Relaxed structures: Pa-3 PtAs2(100) on Pm-3m SrTiO3(100)

2 cells of PtAs2(100) on 5 of SrTiO3(100), with [01-1] along [012]; the film is strained by +2.9% and +2.9% in the plane and −1.2% along its normal. The learned potential PET-MAD placed the film on the substrate, for up to three pairs of terminations. DFT then relaxed up to 6 Å on each side of the interface, with the rest of the substrate held and the rest of the film rigid, and the same atoms of each slab alone.

The interface (64 As, 75 O, 32 Pt, 25 Sr and 25 Ti atoms), relaxed in r2SCAN+rVV10:
221
Lattice="3.902 7.804 0 -7.804 3.902 0 0 0 56" pbc="T T F"
O -1.954 1.948 7.199
O -5.856 5.85 7.199
O -1.954 5.85 7.199
O 1.948 5.85 7.199
O -1.954 9.752 7.199
Sr -7.8 3.904 7.408
Sr -3.898 3.904 7.408
Sr 0.004 3.904 7.408
Sr -3.898 7.806 7.408
Sr 0.004 7.806 7.408
O -0.001 1.949 9.146
Ti -1.95 1.952 9.1
O -5.854 3.9 9.145
O -1.952 3.9 9.145
O 1.95 3.9 9.145
Ti -5.852 5.854 9.1
O -3.903 5.851 9.146
Ti -1.95 5.854 9.1
O -0.001 5.851 9.146
Ti 1.952 5.854 9.1
O -1.952 7.802 9.145
O 1.95 7.802 9.145
O -3.903 9.753 9.146
Ti -1.95 9.756 9.1
O -0.001 9.753 9.146
O -1.952 1.949 11.111
O -5.854 5.851 11.111
O -1.952 5.851 11.111
O 1.95 5.851 11.111
O -1.952 9.753 11.111
Sr -7.802 3.903 11.153
Sr -3.9 3.903 11.153
Sr 0.002 3.903 11.153
Sr -3.9 7.805 11.153
Sr 0.002 7.805 11.153
O -3.902 1.951 13.046
Ti -1.951 1.951 13.046
O 0 1.951 13.046
O -5.853 3.902 13.046
O -1.951 3.902 13.046
O 1.951 3.902 13.046
Ti -5.853 5.853 13.046
O -3.902 5.853 13.046
Ti -1.951 5.853 13.046
O 0 5.853 13.046
Ti 1.951 5.853 13.046
O -1.951 7.804 13.046
O 1.951 7.804 13.046
O -3.902 9.755 13.046
Ti -1.951 9.755 13.046
Sr 0 0 14.997
O -1.951 1.951 14.997
Sr -3.902 3.902 14.997
Sr 0 3.902 14.997
O -5.853 5.853 14.997
O -1.951 5.853 14.997
O 1.951 5.853 14.997
Sr -3.902 7.804 14.997
Sr 0 7.804 14.997
O -1.951 9.755 14.997
O -3.902 1.951 16.948
Ti -1.951 1.951 16.948
O 0 1.951 16.948
O -5.853 3.902 16.948
O -1.951 3.902 16.948
O 1.951 3.902 16.948
Ti -5.853 5.853 16.948
O -3.902 5.853 16.948
Ti -1.951 5.853 16.948
O 0 5.853 16.948
Ti 1.951 5.853 16.948
O -1.951 7.804 16.948
O 1.951 7.804 16.948
O -3.902 9.755 16.948
Ti -1.951 9.755 16.948
Sr 0 0 18.899
O -1.951 1.951 18.899
Sr -3.902 3.902 18.899
Sr 0 3.902 18.899
O -5.853 5.853 18.899
O -1.951 5.853 18.899
O 1.951 5.853 18.899
Sr -3.902 7.804 18.899
Sr 0 7.804 18.899
O -1.951 9.755 18.899
O -5.842 3.902 20.75
Ti -1.964 1.96 20.839
O 0.002 1.957 20.844
O -1.953 3.909 20.832
Ti -5.865 5.854 20.826
Ti -1.94 5.859 20.842
O 0.004 5.859 20.758
O -5.838 7.773 20.843
O -0.001 9.742 20.813
Ti -1.95 9.778 20.814
O -3.871 5.857 20.895
Ti 1.927 5.855 20.869
O -1.95 7.828 20.918
O 1.969 7.796 20.866
O -3.894 9.751 20.913
Sr -0.021 0.04 22.765
O -1.989 1.982 22.767
Sr -3.878 3.908 22.774
Sr -0.023 3.908 22.813
O -5.856 5.697 22.787
O -1.741 5.816 22.823
O 1.782 5.756 22.788
Sr -3.941 7.804 22.788
Sr 0.034 7.772 22.809
O -1.851 10.022 22.83
O 0.02 1.95 24.505
O -3.914 5.822 24.473
O 1.936 7.739 24.457
O -1.948 7.862 24.462
O -3.844 9.81 24.528
Ti -1.877 9.634 24.627
O -3.873 1.943 24.743
Ti -1.998 1.98 24.692
O -1.937 3.902 24.725
Ti -2.128 5.775 24.699
Ti -5.976 6.004 24.655
Ti 2.159 5.951 24.749
O -5.848 7.803 24.653
O -5.772 3.947 25.304
O -0.041 5.936 25.277
As -1.219 0.862 27.007
As 0.226 6.231 27.046
As -5.582 4.233 27.094
As -3.022 6.613 27.134
Pt 2.615 6.198 27.547
Pt 0.753 2.243 27.679
Pt -3.173 4.239 27.767
Pt -1.226 8.143 27.759
As -5.09 7.641 28.09
As -3.135 1.764 28.231
As -0.705 4.236 28.203
As -2.753 10.086 28.153
As 0.119 1.329 29.938
As 1.628 6.644 29.904
As -4.229 4.688 29.968
As -1.823 7.165 29.959
Pt -6.237 3.237 30.534
Pt -4.285 7.159 30.544
Pt -2.339 1.286 30.593
Pt -0.362 5.192 30.56
As 1.064 3.183 31.219
As -2.377 3.749 31.238
As -0.894 9.036 31.227
As -4.357 9.621 31.222
As -1.428 0.831 32.848
As -3.379 6.684 32.848
As -5.796 4.148 32.852
As 0.057 6.099 32.852
Pt 0.586 2.257 33.524
Pt -3.317 4.207 33.525
Pt 2.536 6.158 33.525
Pt -1.365 8.11 33.524
As -3.255 1.729 34.196
As -0.836 4.266 34.196
As -5.206 7.582 34.196
As -2.788 10.119 34.196
As 0.135 1.337 35.812
As -4.232 4.659 35.811
As 1.621 6.61 35.811
As -1.816 7.19 35.812
Pt -2.343 1.281 36.484
Pt -6.246 3.231 36.485
Pt -0.393 5.182 36.485
Pt -4.294 7.134 36.484
As 1.029 3.17 37.156
As -2.406 3.759 37.161
As -0.922 9.023 37.156
As -4.357 9.612 37.161
As -1.428 0.831 38.772
As -5.796 4.148 38.775
As 0.057 6.099 38.775
As -3.379 6.684 38.772
Pt 0.586 2.257 39.447
Pt -3.317 4.207 39.448
Pt 2.536 6.158 39.448
Pt -1.365 8.11 39.447
As -3.255 1.729 40.119
As -0.836 4.266 40.118
As -5.206 7.582 40.119
As -2.788 10.119 40.118
As 0.135 1.337 41.734
As -4.232 4.659 41.734
As 1.621 6.61 41.734
As -1.816 7.19 41.734
Pt -2.343 1.281 42.407
Pt -6.246 3.231 42.408
Pt -0.393 5.182 42.408
Pt -4.294 7.134 42.407
As 1.029 3.17 43.079
As -2.406 3.759 43.084
As -0.922 9.023 43.079
As -4.357 9.612 43.084
As -1.41 0.817 44.703
As -5.782 4.172 44.703
As 0.071 6.123 44.703
As -3.361 6.67 44.703
Pt 0.581 2.249 45.368
Pt -3.329 4.225 45.368
Pt 2.525 6.176 45.368
Pt -1.37 8.101 45.368
As -3.275 1.757 45.954
As -0.855 4.255 45.957
As -5.226 7.61 45.954
As -2.805 10.108 45.957
As 0.173 1.337 47.771
As -4.203 4.71 47.773
As 1.65 6.661 47.773
As -1.778 7.19 47.771
Pt -2.324 1.369 48.161
Pt -6.181 3.186 48.166
Pt -0.328 5.137 48.166
Pt -4.275 7.222 48.161
As 1.173 3.314 48.864
As -2.219 3.723 48.864
As -0.778 9.167 48.864
As -4.17 9.576 48.864

The strained slab of Pa-3 PtAs2(100) alone (64 As and 32 Pt atoms), relaxed in r2SCAN+rVV10:
96
Lattice="3.902 7.804 0 -7.804 3.902 0 0 0 35.84" pbc="T T F"
As -0.964 0.832 7.017
As -5.396 4.371 7.017
As 0.457 6.322 7.017
As -2.915 6.685 7.017
Pt 0.89 2.278 7.767
Pt -3.045 4.327 7.768
Pt 2.808 6.278 7.768
Pt -1.061 8.131 7.768
As -2.973 1.815 8.127
As -0.56 4.331 8.127
As -4.924 7.668 8.127
As -2.511 10.185 8.127
As 0.195 1.319 9.873
As -4.176 4.676 9.874
As 1.677 6.626 9.874
As -1.756 7.172 9.873
Pt -2.256 1.301 10.505
Pt -6.15 3.22 10.506
Pt -0.297 5.171 10.506
Pt -4.207 7.154 10.505
As 1.127 3.18 11.172
As -2.314 3.746 11.175
As -0.824 9.033 11.172
As -4.265 9.599 11.175
As -1.358 0.824 12.804
As -5.726 4.141 12.807
As 0.127 6.092 12.807
As -3.309 6.677 12.804
Pt 0.656 2.25 13.48
Pt -3.247 4.2 13.48
Pt 2.606 6.151 13.48
Pt -1.295 8.103 13.48
As -3.185 1.723 14.152
As -0.766 4.26 14.151
As -5.136 7.576 14.152
As -2.718 10.113 14.151
As 0.205 1.331 15.767
As -4.162 4.652 15.767
As 1.691 6.603 15.767
As -1.746 7.183 15.767
Pt -2.273 1.274 16.44
Pt -6.176 3.224 16.441
Pt -0.323 5.175 16.441
Pt -4.224 7.127 16.44
As 1.099 3.163 17.112
As -2.336 3.752 17.116
As -0.852 9.016 17.112
As -4.287 9.605 17.116
As -1.358 0.824 18.727
As -5.726 4.141 18.73
As 0.127 6.092 18.73
As -3.309 6.677 18.727
Pt 0.656 2.25 19.403
Pt -3.247 4.2 19.404
Pt 2.606 6.151 19.404
Pt -1.295 8.103 19.403
As -3.185 1.723 20.075
As -0.766 4.26 20.074
As -5.136 7.576 20.075
As -2.718 10.113 20.074
As 0.205 1.331 21.69
As -4.162 4.652 21.69
As 1.691 6.603 21.69
As -1.746 7.183 21.69
Pt -2.273 1.274 22.363
Pt -6.176 3.224 22.363
Pt -0.323 5.175 22.363
Pt -4.224 7.127 22.363
As 1.099 3.163 23.035
As -2.336 3.752 23.04
As -0.852 9.016 23.035
As -4.287 9.605 23.04
As -1.34 0.81 24.658
As -5.712 4.165 24.659
As 0.141 6.116 24.659
As -3.291 6.663 24.658
Pt 0.651 2.242 25.324
Pt -3.258 4.218 25.324
Pt 2.594 6.169 25.324
Pt -1.3 8.095 25.324
As -3.205 1.75 25.91
As -0.785 4.248 25.913
As -5.156 7.603 25.91
As -2.736 10.101 25.913
As 0.243 1.33 27.727
As -4.133 4.703 27.728
As 1.72 6.654 27.728
As -1.708 7.183 27.727
Pt -2.254 1.362 28.117
Pt -6.111 3.179 28.122
Pt -0.258 5.13 28.122
Pt -4.205 7.215 28.117
As 1.244 3.307 28.82
As -2.149 3.716 28.82
As -0.707 9.16 28.82
As -4.099 9.569 28.82

The interface (64 As, 75 O, 32 Pt, 25 Sr and 25 Ti atoms), relaxed in r2SCAN+rVV10:
221
Lattice="3.902 7.804 0 -7.804 3.902 0 0 0 56" pbc="T T F"
O -3.856 1.979 7.038
O 0.046 1.979 7.038
O -5.815 3.936 7.032
O -1.913 3.936 7.032
O -3.856 5.881 7.038
O 0.046 5.881 7.038
O -5.815 7.838 7.032
O -1.913 7.838 7.032
O 1.989 7.838 7.032
O -3.856 9.783 7.038
Ti -2.012 1.905 7.125
Ti -5.914 5.807 7.125
Ti -2.012 5.807 7.125
Ti 1.89 5.807 7.125
Ti -2.012 9.709 7.125
Sr -3.937 3.886 8.866
Sr -0.035 3.886 8.866
Sr -3.937 7.788 8.866
Sr -0.035 7.788 8.866
Sr 3.867 7.788 8.866
O -1.932 1.957 8.966
O -5.834 5.859 8.966
O -1.932 5.859 8.966
O 1.97 5.859 8.966
O -1.932 9.761 8.966
Ti -1.994 1.948 10.934
O -3.88 1.952 10.916
O 0.022 1.952 10.916
O -5.825 3.902 10.917
O -1.923 3.902 10.917
Ti -5.896 5.85 10.934
Ti -1.994 5.85 10.934
Ti 1.908 5.85 10.934
O -3.88 5.854 10.916
O 0.022 5.854 10.916
O -5.825 7.804 10.917
O -1.923 7.804 10.917
O 1.979 7.804 10.917
O -3.88 9.755 10.916
Ti -1.994 9.752 10.934
Sr 0 0 12.856
O -1.951 1.951 12.856
Sr -3.902 3.902 12.856
Sr 0 3.902 12.856
O -5.853 5.853 12.856
O -1.951 5.853 12.856
O 1.951 5.853 12.856
Sr -3.902 7.804 12.856
Sr 0 7.804 12.856
O -1.951 9.755 12.856
O -3.902 1.951 14.807
Ti -1.951 1.951 14.807
O 0 1.951 14.807
O -5.853 3.902 14.807
O -1.951 3.902 14.807
O 1.951 3.902 14.807
Ti -5.853 5.853 14.807
O -3.902 5.853 14.807
Ti -1.951 5.853 14.807
O 0 5.853 14.807
Ti 1.951 5.853 14.807
O -1.951 7.804 14.807
O 1.951 7.804 14.807
O -3.902 9.755 14.807
Ti -1.951 9.755 14.807
Sr 0 0 16.758
O -1.951 1.951 16.758
Sr -3.902 3.902 16.758
Sr 0 3.902 16.758
O -5.853 5.853 16.758
O -1.951 5.853 16.758
O 1.951 5.853 16.758
Sr -3.902 7.804 16.758
Sr 0 7.804 16.758
O -1.951 9.755 16.758
O -3.902 1.951 18.709
Ti -1.951 1.951 18.709
O 0 1.951 18.709
O -5.853 3.902 18.709
O -1.951 3.902 18.709
O 1.951 3.902 18.709
Ti -5.853 5.853 18.709
O -3.902 5.853 18.709
Ti -1.951 5.853 18.709
O 0 5.853 18.709
Ti 1.951 5.853 18.709
O -1.951 7.804 18.709
O 1.951 7.804 18.709
O -3.902 9.755 18.709
Ti -1.951 9.755 18.709
Sr 0 0.002 20.617
O -1.95 1.938 20.64
Sr -3.902 3.903 20.621
Sr 0.001 3.901 20.622
O -5.854 5.842 20.643
O -1.944 5.856 20.638
O 1.948 5.87 20.641
Sr -3.899 7.806 20.62
Sr 0.003 7.806 20.618
O -1.944 9.762 20.641
O 0 1.947 22.609
O -3.902 1.955 22.595
O -5.842 3.906 22.635
O -1.943 3.903 22.567
O 1.954 3.907 22.57
Ti -1.946 5.849 22.649
O -3.898 5.855 22.608
O 0.012 5.857 22.623
O -1.944 7.8 22.597
O 1.946 7.809 22.636
O -3.893 9.769 22.574
Ti -1.947 9.758 22.649
Ti -1.951 1.961 22.651
Ti -5.846 5.863 22.658
Ti 1.954 5.853 22.653
Sr -3.902 11.703 24.347
Sr -3.889 3.906 24.392
Sr 0.013 3.896 24.399
Sr -3.9 7.835 24.369
Sr -0.017 7.823 24.374
O -1.943 5.808 24.537
O -1.98 2.019 24.55
O 2.019 5.811 24.551
O -5.866 5.917 24.551
O -1.953 9.706 24.551
As -6.079 3.943 27.243
As -0.269 5.908 27.197
As -3.625 6.262 27.224
As 2.24 8.217 27.242
Pt 0.2 1.87 27.936
Pt -3.718 3.898 27.945
Pt 2.096 5.845 27.924
Pt -1.767 7.731 27.941
As -1.261 3.905 28.294
As -5.632 7.241 28.313
As 0.221 9.214 28.3
As -3.217 9.758 28.317
As -0.526 0.882 30.05
As 0.973 6.197 30.044
As -4.913 4.254 30.064
As -2.478 6.747 30.056
Pt -1.014 4.745 30.681
Pt -4.934 6.729 30.696
Pt 0.924 8.677 30.684
Pt -2.974 10.591 30.699
As 0.401 2.749 31.352
As -3.04 3.321 31.353
As -1.546 8.604 31.355
As -4.989 9.17 31.362
As -6.46 3.709 32.988
As -0.608 5.66 32.988
As -4.044 6.245 32.984
As 1.809 8.196 32.984
Pt -0.079 1.818 33.66
Pt -3.982 3.768 33.661
Pt 1.871 5.719 33.661
Pt -2.029 7.67 33.66
As -1.501 3.827 34.332
As -5.871 7.144 34.332
As -0.018 9.094 34.332
As -3.452 9.68 34.332
As -0.53 0.898 35.948
As -4.897 4.22 35.947
As 0.956 6.171 35.947
As -2.481 6.751 35.948
Pt -1.058 4.743 36.621
Pt -4.959 6.695 36.62
Pt 0.894 8.646 36.62
Pt -3.009 10.595 36.621
As 0.365 2.731 37.292
As -3.071 3.32 37.297
As -1.586 8.584 37.292
As -5.022 9.173 37.297
As -6.46 3.709 38.911
As -0.608 5.66 38.911
As -4.044 6.245 38.908
As 1.809 8.196 38.908
Pt -0.079 1.818 39.583
Pt -3.982 3.768 39.584
Pt 1.871 5.719 39.584
Pt -2.029 7.67 39.583
As -1.501 3.827 40.255
As -5.871 7.144 40.255
As -0.018 9.094 40.255
As -3.452 9.68 40.255
As -0.53 0.898 41.871
As -4.897 4.22 41.87
As 0.956 6.171 41.87
As -2.481 6.751 41.871
Pt -1.058 4.743 42.544
Pt -4.959 6.695 42.543
Pt 0.894 8.646 42.543
Pt -3.009 10.595 42.544
As 0.365 2.731 43.215
As -3.071 3.32 43.22
As -1.586 8.584 43.215
As -5.022 9.173 43.22
As -6.446 3.733 44.839
As -0.593 5.684 44.839
As -4.026 6.231 44.839
As 1.827 8.182 44.839
Pt -0.084 1.81 45.504
Pt -3.993 3.786 45.504
Pt 1.86 5.737 45.504
Pt -2.035 7.662 45.504
As -1.519 3.816 46.093
As -5.891 7.171 46.09
As -0.038 9.122 46.09
As -3.47 9.669 46.093
As -0.492 0.898 47.907
As -4.867 4.271 47.909
As 0.986 6.222 47.909
As -2.443 6.751 47.907
Pt -0.993 4.698 48.303
Pt -4.939 6.783 48.297
Pt 0.914 8.734 48.297
Pt -2.943 10.551 48.303
As 0.509 2.875 49
As -2.883 3.284 49
As -1.442 8.728 49
As -4.834 9.137 49
